Relaxed structures: La3Pt4Ge2Si2

One point defect at a time was put into La3Pt4Ge2Si2: Pt vacancy (4-fold site); La interstitial. The perfect cell has 33 atoms. Its lattice was held, and the atoms relaxed.

La3Pt4Ge2Si2 (Immm), relaxed in r2SCAN:
{"group": "Immm", "cell": {"a": 4.276, "b": 4.324, "c": 24.784}, "sites": [["Ge", "4i", 0, 0, 0.4491], ["La", "2a", 0, 0, 0], ["La", "4j", 0, 0.5, 0.1474], ["Pt", "4i", 0, 0, 0.2469], ["Pt", "4j", 0, 0.5, 0.3974], ["Si", "4j", 0, 0.5, 0.3008]]}

La3Pt4Ge2Si2 (Immm), relaxed in PBEsol:
{"group": "Immm", "cell": {"a": 4.181, "b": 4.289, "c": 24.824}, "sites": [["Ge", "4i", 0, 0, 0.4498], ["La", "2a", 0, 0, 0], ["La", "4j", 0, 0.5, 0.1474], ["Pt", "4i", 0, 0, 0.2476], ["Pt", "4j", 0, 0.5, 0.3984], ["Si", "4j", 0, 0.5, 0.3021]]}

A neutral Pt vacancy (4-fold site) in La3Pt4Ge2Si2 (Immm), 33-atom cell, relaxed in r2SCAN:
32
Lattice="4.2758 4.3239 0 8.5517 -4.3239 0 -2.1379 -2.162 -12.392" pbc="T T T"
La 6.406 -6.478 -12.39
La 2.146 -2.17 -12.39
Ge 4.276 -4.324 -11.095
Ge 8.532 -4.305 -11.129
Ge 4.295 -0.019 -11.129
Pt 0 -2.162 -9.889
Pt 4.331 -2.164 -9.775
Pt 8.496 -2.16 -9.775
La 2.138 0 -8.789
La 6.414 -4.293 -8.652
La 6.414 -0.031 -8.652
Si 4.276 2.162 -7.5
Si 4.211 -2.174 -7.362
Si 8.616 -2.15 -7.362
Pt 2.038 -2.02 -6.256
Pt 2.238 2.02 -6.256
Pt 8.509 -4.258 -6.145
Pt 4.319 -0.066 -6.145
Pt 8.552 0 -6.149
Si 6.408 -4.434 -5.023
Si 6.42 0.11 -5.023
Si 2.138 0 -4.874
La 4.308 -2.162 -3.721
La 8.52 -2.162 -3.721
La 4.276 2.162 -3.632
Pt 6.42 -0.021 -2.627
Pt 10.683 0.021 -2.627
Pt 2.138 0 -2.481
Ge 6.414 -2.162 -1.262
Ge 10.659 -2.131 -1.279
Ge 6.445 2.131 -1.279
La 8.552 0 -0.01

A neutral Pt vacancy (4-fold site) in La3Pt4Ge2Si2 (Immm), 33-atom cell, relaxed in PBEsol:
32
Lattice="4.1808 4.2888 0 8.3616 -4.2888 0 -2.0904 -2.1444 -12.412" pbc="T T T"
La 2.103 -2.143 -12.408
La 10.44 -2.146 -12.408
Ge 8.355 -4.275 -11.162
Ge 4.188 -0.014 -11.162
Ge 4.181 -4.289 -11.138
Pt 0 -2.144 -9.912
Pt 4.259 -2.145 -9.817
Pt 8.284 -2.144 -9.817
La 2.09 0 -8.787
La 6.26 -4.297 -8.697
La 6.282 0.008 -8.697
Si 4.181 2.144 -7.525
Si 8.336 -2.151 -7.396
Si 4.207 -2.138 -7.396
Pt 2.054 -2.066 -6.262
Pt 2.126 2.066 -6.262
Pt 8.353 -4.273 -6.163
Pt 4.19 -0.016 -6.163
Pt 8.362 0 -6.17
Si 6.273 -4.369 -4.99
Si 6.269 0.08 -4.99
Si 2.09 0 -4.873
La 4.204 -2.142 -3.715
La 8.339 -2.147 -3.715
La 4.181 2.144 -3.643
Pt 6.277 -0.02 -2.6
Pt 10.446 0.02 -2.6
Pt 2.09 0 -2.482
Ge 10.409 -2.12 -1.262
Ge 6.314 2.12 -1.262
Ge 6.271 -2.144 -1.245
La 8.362 0 -0.009

A neutral La interstitial in La3Pt4Ge2Si2 (Immm), 33-atom cell, relaxed in r2SCAN:
{"group": "P-1", "cell": {"a": 6.081, "b": 9.583, "c": 12.76, "alpha": 85.81, "beta": 76.21, "gamma": 72.14}, "sites": [["Ge", "2i", 0.1025, 0.6768, 0.0957], ["Ge", "2i", 0.2205, 0.642, 0.8944], ["Ge", "2i", 0.3803, 0.9888, 0.0963], ["La", "2i", 0.1462, 0.4942, 0.7038], ["La", "2i", 0.1534, 0.9696, 0.8983], ["La", "2i", 0.1744, 0.8281, 0.3026], ["La", "2i", 0.3283, 0.3335, 0.0062], ["La", "2i", 0.4806, 0.182, 0.3095], ["Pt", "2i", 0.0554, 0.1847, 0.2174], ["Pt", "2i", 0.0894, 0.3383, 0.4966], ["Pt", "2i", 0.2277, 0.0151, 0.5079], ["Pt", "2i", 0.3198, 0.1809, 0.7845], ["Pt", "2i", 0.3852, 0.5151, 0.2016], ["Pt", "2i", 0.43, 0.6569, 0.4965], ["Si", "2i", 0.0564, 0.8259, 0.5942], ["Si", "2i", 0.2987, 0.5055, 0.3945], ["Si", "2i", 0.3854, 0.1635, 0.5947]]}

A neutral La interstitial in La3Pt4Ge2Si2 (Immm), 33-atom cell, relaxed in PBEsol:
{"group": "P-1", "cell": {"a": 5.989, "b": 9.397, "c": 12.768, "alpha": 86.04, "beta": 76.44, "gamma": 72.88}, "sites": [["Ge", "2i", 0.0258, 0.5178, 0.0943], ["Ge", "2i", 0.3039, 0.8224, 0.0951], ["Ge", "2i", 0.3898, 0.8619, 0.8955], ["La", "2i", 0.0276, 0.6691, 0.304], ["La", "2i", 0.1604, 0.1665, 0.0094], ["La", "2i", 0.2925, 0.6822, 0.6932], ["La", "2i", 0.3458, 0.9958, 0.2982], ["La", "2i", 0.4483, 0.5307, 0.8987], ["Pt", "2i", 0.0876, 0.8365, 0.5027], ["Pt", "2i", 0.0907, 0.0195, 0.7993], ["Pt", "2i", 0.2234, 0.316, 0.2144], ["Pt", "2i", 0.2463, 0.509, 0.4951], ["Pt", "2i", 0.3883, 0.3126, 0.7893], ["Pt", "2i", 0.4203, 0.1613, 0.5017], ["Si", "2i", 0.1438, 0.3303, 0.4024], ["Si", "2i", 0.1941, 0.005, 0.6068], ["Si", "2i", 0.4822, 0.6639, 0.3993]]}
